Relaxed structures: Ti3Ag on amorphous ZrO2

The learned potential PET-MAD made the oxide and the electrode by melting and quenching. DFT then relaxed the atoms toward forces of 0.1 eV/Å.

A periodic stack of oxide and electrode (Ag17O84Ti52Zr42), relaxed in r2SCAN:
195
Lattice="10.5 0 0 0 10.5 0 0 0 24.8172" pbc="T T T"
Zr 2.139 8.009 0.136
Zr 2.072 2.812 0.172
Zr 9.622 0.424 0.255
Zr 7.407 3.05 0.573
Zr 9.757 5.775 0.618
O 3.239 4.32 0.789
O 0.828 9.63 0.768
O 3.408 9.42 0.899
O 5.956 9.855 0.929
O 3.338 1.472 1.114
O 6.218 7.261 1.136
O 0.667 1.628 1.241
O 0.747 4.169 1.202
O 0.903 6.788 1.223
O 3.528 6.837 1.329
O 5.859 4.556 1.61
O 6.038 1.971 1.707
O 8.638 4.413 1.675
O 8.646 9.664 1.665
O 8.618 1.685 1.811
Zr 2.076 0.192 2.077
O 8.889 6.954 2.07
Zr 4.77 8.41 2.127
Zr 2.202 5.372 2.292
Zr 7.092 0.325 2.522
Zr 7.123 6.043 2.64
Zr 10.211 2.943 2.721
Zr 5.404 3.173 3.274
Zr 9.305 8.544 3.324
O 3.159 9.429 3.4
O 3.547 4.322 3.503
O 0.551 4.657 3.642
O 5.36 6.891 3.598
O 5.718 9.528 3.595
O 1.408 2.016 3.654
O 0.544 9.861 3.668
O 4.028 1.68 3.912
O 6.99 4.445 3.924
O 2.446 6.674 3.984
O 6.669 1.667 4.096
O 8.147 9.943 4.223
O 7.842 7.291 4.254
O 9.375 2.179 4.492
O 0.067 7.514 4.62
Zr 1.868 8.476 4.798
Zr 4.318 10.475 5.043
Zr 4.11 5.881 5.133
Zr 0.415 0.964 5.19
Zr 2.988 2.908 5.281
Zr 6.4 8.212 5.312
O 4.942 3.845 5.438
Zr 0.565 5.701 5.42
O 4.175 8.244 5.616
Zr 7.814 1.079 5.678
O 2.226 10.35 5.698
O 2.376 4.807 5.905
Zr 7.309 4.641 5.982
O 6.01 6.271 6.071
O 6.194 10.268 6.074
O 9.321 5.055 6.186
O 9.507 0.287 6.388
O 4.161 1.472 6.558
O 1.373 2.204 6.552
O 7.169 2.746 6.739
Ti 4.894 3.199 7.417
Ti 2.586 0.494 7.628
Ti 3.824 8.243 7.609
Ag 1.194 7.409 7.79
Ti 5.373 0.152 7.882
Ti 2.877 5.152 7.877
Ti 5.567 5.944 8.024
Ag 8.09 7.813 7.968
Ti 9.547 5.314 8.185
Ag 10.186 9.629 8.368
Ti 1.16 2.973 8.46
Ti 7.13 3.459 8.68
Ag 9.081 1.717 9.001
Ti 6.098 8.409 9.554
Ti 3.514 1.997 9.716
Ti 3.763 6.865 9.949
Ti 3.902 9.866 9.908
Ti 7.438 5.792 10.032
Ti 0.967 0.865 10.145
Ti 1.207 5.663 10.139
Ti 4.594 4.331 10.205
Ti 1.52 8.629 10.283
Ti 6.132 1.27 10.397
Ti 9.477 7.412 10.444
Ti 9.652 4.133 10.506
Ti 8.302 10.095 10.562
Ti 1.827 3.111 11.438
Ag 7.026 3.583 11.637
Ti 9.451 1.931 11.975
Ti 5.82 6.688 11.955
Ti 2.708 0.185 12.135
Ag 5.635 9.527 12.141
Ti 3.341 8.043 12.223
Ti 4.496 2.308 12.334
Ti 10.455 9.82 12.312
Ag 3.183 5.351 12.383
Ti 0.575 7.008 12.596
Ti 8.685 5.656 12.724
Ti 8.08 8.346 12.703
Ti 7.039 1.036 13.115
Ti 0.462 4.169 13.439
Ti 5.548 4.567 13.643
Ti 1.115 1.481 13.797
Ti 8.409 3.251 14.198
Ag 2.942 3.45 14.346
Ti 1.637 9.143 14.252
Ag 4.314 0.153 14.368
Ti 4.762 7.673 14.372
Ti 9.21 0.534 14.565
Ag 2.279 6.436 14.827
Ag 7.146 6.497 14.845
Ti 9.552 8.197 14.976
Ti 6.956 9.365 15.165
Ag 5.259 2.486 15.36
Ag 9.845 5.333 15.608
Ag 4.599 5.421 16.139
Ti 7.505 1.575 16.246
Ag 3.31 8.95 16.261
Ag 0.544 10.279 16.434
Ti 2.782 1.485 16.541
Ti 10.169 2.674 16.503
Ti 1.94 4.293 16.614
Ag 7.17 4.265 16.585
Ti 0.75 7.504 16.91
Ti 8.33 7.088 17.226
Ti 5.687 7.981 17.242
Ti 5.53 0.18 17.293
Ti 8.416 9.748 17.352
Ti 4.667 2.848 18.146
O 1.981 0.84 18.173
O 7.282 0.671 18.267
O 9.925 6.923 18.412
O 10.145 2.835 18.502
O 1.728 4.63 18.498
O 1.911 7.682 18.624
O 6.897 6.849 18.663
O 4.445 4.78 18.803
O 5.191 9.391 18.871
Zr 2.853 9.616 18.88
Zr 8.213 2.32 19.149
Zr 1.651 2.58 19.142
Zr 10.2 4.995 19.173
O 8.25 4.407 19.367
Zr 6.32 5.07 19.474
Zr 2.942 6.092 19.586
O 3.647 2.419 19.87
O 8.74 8.944 19.878
O 1.118 9.787 20.004
O 6.318 2.749 20.149
Zr 0.19 7.957 20.098
Zr 6.665 8.428 20.072
Zr 5.183 0.79 20.247
O 4.701 7.274 20.45
O 0.324 3.959 20.847
O 9.066 1.37 20.912
O 3.54 10.032 20.862
O 6.774 10.283 21.02
O 9.713 6.332 21.107
O 1.484 1.742 21.174
O 2.864 4.769 21.152
O 2.081 7.347 21.203
O 6.445 5.231 21.469
Zr 8.724 10.012 21.796
Zr 3.144 2.843 21.924
O 7.406 7.898 22.05
O 10.413 8.899 21.995
Zr 1.528 10.312 21.952
O 4.886 1.702 22.089
O 8.341 3.686 22.105
Zr 1.165 5.574 22.057
Zr 3.891 7.892 22.27
Zr 10.053 2.648 22.352
Zr 6.325 3.283 22.351
Zr 8.222 5.896 22.488
O 10.472 0.672 23.099
O 1.478 3.55 23.16
O 4.465 3.979 23.226
O 2.491 9.103 23.245
O 5.154 9.488 23.258
O 2.858 1.38 23.499
O 10.073 5.297 23.468
O 2.616 6.537 23.546
O 5.245 6.976 23.543
O 8.188 9.928 23.808
O 6.387 1.891 23.995
O 6.862 4.585 24.037
Zr 6.802 8.39 24.199
Zr 4.722 0.659 24.264
O 9.116 2.391 24.283
O 8.311 6.909 24.281
Zr 4.846 5.352 24.715

A periodic stack of oxide and electrode (Ag17O84Ti52Zr42), relaxed in r2SCAN:
195
Lattice="10.5 0 0 0 10.5 0 0 0 25.8935" pbc="T T T"
O 10.333 8.356 0.029
Zr 6.529 8.431 0.059
Zr 7.822 1.795 0.278
Zr 3.975 10.477 0.275
Zr 3.481 3.429 0.618
O 7.026 10.446 0.804
O 7.328 3.803 0.918
O 10.062 4.912 0.936
O 9.626 2.381 1.104
O 1.699 2.624 1.145
O 5.867 6.612 1.129
Zr 9.48 6.808 1.217
O 2.126 10.376 1.222
O 4.825 8.948 1.33
O 2.447 7.394 1.372
O 4.5 1.605 1.552
O 7.977 8.266 1.667
O 10.277 10.427 1.907
O 3.763 4.831 2.046
Zr 4.191 7.05 2.208
O 7.62 1.714 2.495
Zr 1.51 8.82 2.463
Zr 8.311 10.052 2.478
Zr 8.692 3.723 2.579
Zr 1.111 1.638 2.795
O 10.484 7.58 2.836
O 8.629 5.809 2.933
Zr 5.553 1.291 3.248
O 3.255 8.447 3.516
O 10.389 3.002 3.598
O 6.656 10.139 3.731
O 2.633 2.548 3.809
O 5.624 3.105 3.952
O 1.469 10.352 4.016
Zr 3.737 4.248 4.066
O 4.816 6.158 4.105
O 9.027 9.265 4.336
Zr 9.272 7 4.485
O 8.105 3.69 4.573
O 4.279 0.699 4.832
O 2.34 5.204 5.05
O 7.423 7.402 5.336
Zr 3.403 9.393 5.257
O 0.578 7.936 5.425
O 10.148 5.523 5.543
Zr 7.302 9.512 5.586
O 9.746 1.274 5.711
Zr 9.939 3.412 5.69
O 5.343 8.935 5.73
Zr 0.172 9.965 5.795
Zr 6.572 3.249 5.919
Zr 5.387 6.886 5.906
O 4.367 3.529 6.009
O 6.863 1.087 6.244
O 3.307 7.504 6.193
Zr 3.027 1.899 6.287
Zr 1.524 6.401 6.357
O 1.298 2.937 6.489
O 2.106 10.406 6.549
O 6.243 5.172 6.723
O 8.95 9.544 6.896
O 8.386 3.145 7.024
Ti 8.667 1.091 7.458
Ti 5.698 0.825 7.854
Ti 4.434 4.172 7.861
Ti 1.088 2.977 8.403
Ag 6.635 8.605 8.474
Ti 6.768 5.566 8.639
Ti 1.904 10.378 8.552
Ag 4.167 7.22 8.71
Ti 9.434 9.243 8.745
Ag 10.009 5.595 8.819
Ti 8.723 3.314 8.896
Ti 3.496 2.073 9.21
Ag 2.306 5.217 9.226
Ag 1.171 7.711 9.192
Ti 6.102 2.955 9.648
Ti 7.452 0.409 9.941
Ti 4.593 10.152 9.935
Ti 10.187 1.119 9.971
Ti 4.678 5.05 10.655
Ti 8.944 7.209 10.832
Ti 6.019 7.67 10.82
Ti 7.515 4.99 11.019
Ag 10.14 3.807 11.2
Ti 3.035 8.108 11.219
Ti 2.358 0.317 11.304
Ag 2.153 3.136 11.264
Ti 0.233 9.287 11.286
Ag 4.922 1.942 11.87
Ag 8.018 2.232 11.886
Ti 1.259 5.915 11.92
Ti 8.143 9.504 12.243
Ti 4.743 9.69 12.658
Ti 10.452 0.931 12.946
Ti 4.53 6.77 12.946
Ti 7.365 6.845 12.957
Ti 6.247 4.211 13.123
Ti 3.477 4.293 13.258
Ti 10.141 7.635 13.432
Ti 9.155 4.961 13.457
Ag 2.766 1.662 13.614
Ti 2.103 9.245 13.641
Ag 6.685 0.849 13.846
Ti 0.901 3.713 14.19
Ti 2.163 6.394 14.41
Ag 6.28 8.649 14.674
Ti 9.045 2.087 14.865
Ti 9.237 9.8 15.003
Ti 4.939 5.557 15.243
Ti 8.31 6.941 15.405
Ti 4.071 0.475 15.522
Ti 5.602 2.747 15.543
Ti 3.779 8.258 15.565
Ti 1.158 0.969 15.728
Ti 7.767 4.303 15.793
Ti 3.067 3.462 16.054
Ag 0.049 5.652 16.125
Ag 0.837 8.432 16.139
Ti 6.648 0.059 16.486
Ti 10.477 3.144 17.059
Ti 2.659 6.104 17.15
Ag 5.946 7.187 17.212
Ti 7.936 2.135 17.437
Ag 8.524 8.535 17.451
Ti 5.207 4.476 17.616
Ti 2.791 9.691 17.712
Ti 10.17 0.246 17.859
Ti 4.851 1.578 18.054
Ag 8.197 5.363 18.058
Ti 1.962 1.692 18.408
O 0.776 3.362 18.913
O 2.074 6.49 18.912
O 5.119 3.389 19.248
O 3.514 8.919 19.33
O 7.81 2.114 19.458
Zr 7.235 10.467 19.542
Zr 0.427 5.322 19.581
O 7.191 8.499 19.565
O 9.633 6.778 19.693
O 9.413 10.476 19.663
O 5.35 0.719 19.816
Zr 9.844 2.236 19.986
O 2.807 2.088 20.229
Zr 6.821 3.663 20.349
Zr 3.573 0.132 20.539
Zr 3.152 7.277 20.474
O 4.539 5.853 20.589
Zr 3.523 3.893 20.712
O 9.689 4.132 20.904
Zr 8.117 7.288 20.861
O 1.917 5.178 21.15
Zr 0.193 9.849 21.211
O 7.248 5.42 21.253
O 1.467 8.152 21.343
O 5.26 3.785 21.831
O 7.209 0.154 21.881
O 10.079 1.245 21.881
O 9.148 8.742 21.871
O 4.035 8.944 21.919
O 2.02 0.059 22.029
O 6.368 7.765 22.028
O 7.718 2.746 22.063
O 4.508 1.022 22.587
Zr 5.573 6.061 22.607
O 2.995 3.38 22.8
Zr 8.779 4.4 22.819
O 8.955 6.415 22.774
O 3.457 6.642 22.862
Zr 5.838 9.572 22.881
Zr 8.476 1.135 23.173
Zr 2.278 8.523 23.214
Zr 2.503 1.459 23.399
Zr 1.949 5.261 23.402
Zr 5.326 2.738 23.612
O 0.17 4.4 23.622
O 0.283 9.502 23.576
O 6.814 4.629 23.693
O 1.058 7.022 23.864
Zr 9.377 7.969 23.927
O 7.585 8.995 24.167
O 6.694 1.542 24.386
O 8.886 2.958 24.464
O 5.697 6.882 24.479
O 0.963 1.674 24.644
O 2.519 10.001 24.66
O 5.131 9.588 24.756
O 3.83 1.819 24.973
O 9.118 0.496 25.081
O 4.917 4.082 25.193
O 2.172 4.415 25.264
O 8.207 6.671 25.463
Zr 0.228 3.457 25.567
Zr 6.556 5.312 25.639
Zr 0.463 10.324 25.586

A periodic stack of oxide and electrode (Ag17O84Ti52Zr42), relaxed in r2SCAN:
195
Lattice="10.5 0 0 0 10.5 0 0 0 25.3671" pbc="T T T"
Zr 1.616 5.584 0.154
Zr 6.277 6.347 0.213
Zr 7.943 9.441 0.186
O 3.874 3.049 0.257
O 4.195 10.272 0.267
Zr 7.761 2.493 0.371
O 0.463 0.975 0.667
O 4.51 7.008 0.791
O 5.905 1.657 0.991
Zr 2.099 2.139 0.987
O 2.127 7.485 1.126
O 8.341 0.733 1.171
O 6.388 4.435 1.181
O 0.02 6.169 1.375
O 7.895 6.825 1.367
O 1.655 4.029 1.515
O 6.432 9.105 1.529
Zr 4.904 3.42 1.986
O 9.263 9.096 1.988
Zr 8.915 5.135 2.089
O 3.519 1.401 2.321
O 8.487 3.059 2.258
Zr 5.341 0.113 2.495
Zr 9.945 0.659 2.477
Zr 0.479 7.844 2.498
O 3.683 4.829 2.862
Zr 3.913 7.134 2.862
O 3.907 9.163 2.85
O 1.127 1.978 3.016
Zr 7.557 8.168 3.099
O 0.975 9.826 3.093
O 5.953 6.82 3.175
O 5.833 2.329 3.466
O 10.375 4.583 3.504
Zr 1.844 3.992 3.676
O 1.946 7.063 3.704
O 9.447 7.09 3.687
O 6.936 10.104 3.711
O 7.846 5.043 3.944
Zr 2.464 0.513 4.03
O 9.124 1.338 4.206
Zr 7.715 2.949 4.292
O 3.048 2.657 4.685
O 4.404 0.383 4.826
O 4.246 6.652 4.986
O 7.14 8.032 5.105
Zr 9.777 5.581 5.243
Zr 6.27 6.075 5.177
O 1.481 5.028 5.424
O 5.982 4.059 5.471
O 1.137 0.758 5.646
Zr 4.87 2.317 5.559
O 2.517 9.069 5.642
O 6.965 1.56 5.739
O 9.238 3.505 5.749
Zr 2.42 6.84 5.797
Zr 7.197 9.981 5.827
Zr 9.853 1.59 6.175
O 0.359 7.326 6.174
O 9.267 10.014 6.227
O 8.077 6.026 6.344
Ti 0.709 9.342 6.426
Zr 3.699 10.14 7.028
O 5.688 9.695 7.134
O 4.095 1.572 7.233
Ti 8.04 6.86 8.067
Ag 6.548 4.219 8.172
Ag 9.522 4.221 8.182
Ti 0.063 7.072 8.173
Ti 9.209 9.55 8.25
Ag 1.93 4.057 8.333
Ag 1.077 1.136 8.417
Ag 5.426 6.793 8.365
Ag 2.832 6.796 8.523
Ag 8.727 1.631 8.95
Ti 6.54 9.381 8.866
Ag 5.626 1.694 9.241
Ti 1.275 9.013 9.334
Ag 3.915 9.045 9.724
Ti 4.352 4.704 9.958
Ti 0.382 3.046 10.446
Ti 9.114 8.203 10.447
Ti 2.824 1.344 10.564
Ti 7.581 3.456 10.588
Ti 9.504 5.385 10.635
Ti 1.559 5.724 10.58
Ti 6.988 6.053 10.627
Ti 0.099 0.398 10.845
Ti 7.569 0.269 11.114
Ti 6.196 8.393 11.532
Ti 4.865 0.011 11.62
Ti 3.68 7.003 11.586
Ti 5.693 2.514 11.813
Ti 2.11 9.456 12.145
Ag 3.01 3.888 12.223
Ti 9.09 2.056 12.515
Ti 5.452 5.131 12.495
Ti 0.369 7.301 12.453
Ag 0.432 4.348 12.93
Ti 9.441 9.698 12.889
Ti 1.29 1.51 12.982
Ti 8.145 4.654 13.038
Ti 8.075 7.383 12.994
Ti 3.999 1.73 13.588
Ti 6.821 10.069 13.833
Ti 2.6 6.188 13.97
Ag 3.949 9.339 14.106
Ti 7.035 2.411 14.234
Ti 5.517 7.204 14.153
Ti 1.055 8.654 14.753
Ti 10.217 6.137 14.869
Ti 10.09 0.584 14.997
Ti 2.116 3.265 14.967
Ti 4.789 4.189 14.99
Ti 9.468 3.264 15.116
Ti 7.41 5.66 15.412
Ti 8.853 8.589 15.372
Ti 2.282 0.609 15.59
Ti 5.271 1.178 15.891
Ag 5.928 8.966 16.437
Ti 7.952 0.737 16.458
Ti 3.058 8.014 16.508
Ti 2.104 5.205 16.596
Ti 6.834 3.461 16.783
Ti 5.164 6.187 16.874
Ag 0.636 2.318 17.147
Ag 9.537 4.833 17.283
Ti 0.592 9.749 17.323
Ti 3.637 2.926 17.428
Ti 0.561 7.155 17.544
Ag 7.972 7.197 17.485
Ag 3.491 10.352 17.826
O 7.963 0.397 18.463
Zr 6.04 1.206 18.648
O 2.874 4.579 18.602
O 7.008 3.137 18.761
Ti 3.087 6.627 18.752
O 5.079 6.284 18.87
O 4.439 2.475 19.328
O 0.194 10.239 19.332
O 1.176 6.821 19.414
Zr 5.418 8.336 19.412
Zr 5.318 4.352 19.467
O 7.546 8.249 19.51
O 0.011 2.925 19.684
Zr 1.029 4.699 19.731
O 5.239 10.299 20
Zr 8.731 9.891 20.061
Zr 8.48 3.36 20.24
O 9.463 5.206 20.181
O 3.512 7.789 20.329
Zr 1.477 8.754 20.31
O 2.542 0.05 20.646
O 6.945 4.917 20.689
Zr 0.803 1.312 20.775
Zr 8.117 6.71 20.84
O 8.983 1.371 20.928
O 9.734 8.145 20.908
O 2.446 2.564 21.008
Zr 4.119 1.29 21.122
O 6.367 2.233 21.243
O 4.415 4.951 21.37
O 6.133 7.556 21.43
O 1.614 5 21.677
O 7.57 9.913 21.824
O 1.651 7.684 22.073
O 0.338 10.118 22.055
Zr 3.316 6.507 22.196
O 8.358 3.618 22.345
Zr 5.993 4.046 22.504
O 0.572 2.193 22.595
Zr 7.725 1.324 22.672
O 8.837 6.511 22.704
O 4.714 0.168 22.757
O 4.253 2.746 22.843
Zr 2.274 3.446 22.927
Zr 5.98 8.966 22.88
Zr 10.378 8.058 22.999
O 4.154 7.967 23.437
Zr 9.616 4.729 23.618
O 6.138 5.425 23.824
O 2.965 5.411 23.913
Zr 0.485 0.578 23.977
O 6.518 2.603 23.983
O 6.784 0.085 24.226
O 9.039 1.687 24.179
O 0.313 6.416 24.169
O 2.385 1.522 24.308
O 1.575 9.255 24.319
O 9.515 9.388 24.274
O 0.843 3.932 24.415
O 6.886 7.999 24.411
Zr 4.769 1.407 24.511
Zr 3.247 8.634 25.152
O 8.722 4.421 25.326

A periodic stack of oxide and electrode (Ag17O84Ti52Zr42), relaxed in r2SCAN:
195
Lattice="10.5 0 0 0 10.5 0 0 0 25.3379" pbc="T T T"
O 4.929 2.517 0.022
Zr 7.377 5.586 0.27
Zr 9.239 8.959 0.286
O 2.953 0.46 0.449
Zr 4.144 7.374 0.429
Zr 10.309 4.027 0.522
O 5.289 9.121 0.548
O 8.945 2.358 0.699
O 1.522 2.764 0.738
Zr 6.88 2.248 1.048
O 2.366 8.226 0.969
O 0.422 10.451 1.139
O 1.194 5.25 1.194
O 5.648 6.24 1.194
O 7.791 7.761 1.156
O 3.593 4.05 1.683
O 6.687 4.122 1.74
O 10.293 7.875 1.672
O 8.303 10.262 1.739
O 8.854 5.362 1.86
O 5.636 0.92 1.955
Zr 2.349 9.924 2.117
Zr 6.473 9.42 2.255
Zr 9.822 1.228 2.386
Zr 1.505 6.78 2.389
O 3.718 6.865 2.564
O 10.316 3.281 2.677
Zr 4.911 5.052 2.825
Zr 2.022 3.35 2.88
Zr 8.823 7.232 3.031
O 1.638 1.184 3.115
O 7.914 2.079 3.103
O 4.238 9.617 3.158
Zr 8.264 4.109 3.427
O 6.789 7.871 3.562
O 2.184 5.147 3.739
O 1.832 8.63 3.707
O 0.142 6.592 3.849
O 4.073 3.011 3.932
Zr 4.808 1.051 4.126
O 6.369 4.323 4.148
O 6.675 10.404 4.165
O 9.841 0.779 4.348
Zr 3.826 7.776 4.503
O 8.401 5.812 4.588
O 9.1 8.528 4.647
O 4.61 5.839 4.768
O 1.435 3.087 5.043
Zr 8.044 1.393 5.187
O 3.269 0.65 5.311
Zr 1.286 1.046 5.276
O 8.588 3.384 5.43
O 5.976 2.057 5.518
Zr 0.417 7.908 5.459
Zr 7.153 8.652 5.529
O 2.336 7.042 5.692
Zr 5.208 4.003 5.785
Zr 1.809 4.935 5.833
O 5.165 8.498 5.775
O 0.944 9.726 6.205
Zr 8.553 5.154 6.547
O 0.039 5.947 6.494
O 7.563 10.403 6.469
O 3.497 4.449 6.849
O 7.752 7.112 6.948
O 6.548 4.772 7.262
Ag 10.251 1.824 7.665
Ag 5.654 1.57 7.775
Ag 2.893 0.597 7.905
Ti 0.333 9.682 8.026
Ag 2.892 7.766 8.056
Ag 5.153 9.351 8.155
Ti 6.166 6.707 8.277
Ti 8.162 10.453 8.27
Ti 0.486 6.25 8.454
Ti 8.768 7.865 8.554
Ti 3.172 5.087 8.737
Ti 6.559 4.045 9.194
Ti 0.909 3.754 9.308
Ti 3.921 2.601 9.534
Ag 8.837 2.365 9.919
Ti 1.297 1.102 10.216
Ag 1.523 8.739 10.237
Ti 6.426 1.107 10.272
Ti 4.264 7.409 10.319
Ti 6.808 8.848 10.258
Ti 3.996 10.377 10.438
Ti 9.269 10.121 10.514
Ti 7.176 6.249 10.717
Ti 9.541 4.807 10.776
Ti 1.846 6.015 11.108
Ag 9.811 7.43 11.146
Ti 4.646 4.875 11.258
Ti 2.322 3.338 11.53
Ti 7.252 3.758 11.957
Ti 4.757 2.091 12.098
Ti 10.337 2.283 12.271
Ag 7.79 1.084 12.64
Ti 3.032 8.573 12.6
Ag 0.318 9.787 12.602
Ti 5.602 9.961 12.612
Ag 2.445 0.922 12.818
Ti 5.714 7.247 12.811
Ti 8.21 8.679 13.01
Ti 8.478 5.972 13.445
Ag 0.742 4.662 13.458
Ti 3.344 6.102 13.699
Ti 0.721 7.337 13.861
Ti 3.49 3.339 14.096
Ti 5.87 4.928 14.176
Ti 8.831 3.486 14.394
Ti 6.263 2.252 14.547
Ti 9.501 0.455 14.675
Ti 4.241 0.619 14.941
Ti 0.897 2.36 15.018
Ti 1.718 9.86 15.025
Ti 4.139 8.344 15.129
Ti 6.855 9.909 15.13
Ti 6.891 7.162 15.401
Ti 9.523 8.386 15.578
Ti 10.029 5.593 15.95
Ag 2.129 4.775 16.075
Ag 4.917 3.537 16.53
Ag 8.271 1.962 16.565
Ti 1.751 7.538 16.571
Ti 4.587 6.123 16.749
Ti 7.44 4.697 16.819
Ti 2.703 2.036 16.995
Ti 0.491 0.446 17.087
Ag 5.775 1.034 17.216
Ti 3.276 9.869 17.199
Ti 5.951 8.622 17.484
Ti 10.314 3.153 17.719
Ag 8.622 7.183 17.831
Ti 8.329 10.102 17.796
O 1.953 7.84 18.559
O 10.214 10.015 18.594
O 3.154 2.755 18.784
O 7.599 4.449 18.796
O 4.422 9.713 18.787
O 4.085 6.051 18.902
O 0.584 4.544 18.984
Zr 2.576 4.616 18.999
O 5.83 7.821 19.321
Zr 0.152 8.131 19.512
O 8.02 0.516 19.613
Zr 6.151 5.76 19.6
O 9.261 2.856 19.673
Zr 3.428 1.004 19.789
Zr 7.094 2.551 19.761
Zr 3.73 7.972 19.801
Zr 9.296 5.032 20.021
Zr 10.138 0.972 20.114
Zr 6.378 9.804 20.057
O 5.467 1.187 20.158
O 5.685 3.937 20.448
O 2.614 9.825 20.585
O 1.443 1.827 20.794
O 10.266 6.74 20.956
O 10.361 9.476 20.982
O 2.591 4.585 21.112
O 7.656 5.633 21.178
O 4.93 8.921 21.382
O 2.615 7.428 21.535
O 7.574 8.866 21.472
O 5.207 6.282 21.607
O 10.047 4.333 21.866
O 9.232 1.013 22.03
O 7.386 2.754 21.958
Zr 1.314 3.337 22.156
Zr 6.359 4.455 22.479
Zr 3.036 9.331 22.498
Zr 9.215 9.522 22.625
Zr 3.455 5.92 22.694
Zr 6.238 7.967 22.796
Zr 10.316 6.119 22.972
O 4.36 0.165 23.197
O 4.48 4.158 23.162
O 1.51 5.208 23.391
O 1.474 10.153 23.386
Zr 8.435 2.053 23.646
O 2.399 2.408 23.628
O 4.2 7.865 23.667
O 6.635 6.223 23.804
O 10.129 8.022 23.775
O 10.403 2.765 23.977
O 7.651 8.838 23.992
O 9.527 0.203 24.376
O 7.296 3.764 24.439
O 9.353 5.44 24.632
Zr 1.085 1.048 24.706
O 6.921 1.053 24.68
O 3.493 5.725 24.828
Zr 4.871 0.491 25.002
Zr 3.368 3.659 24.998
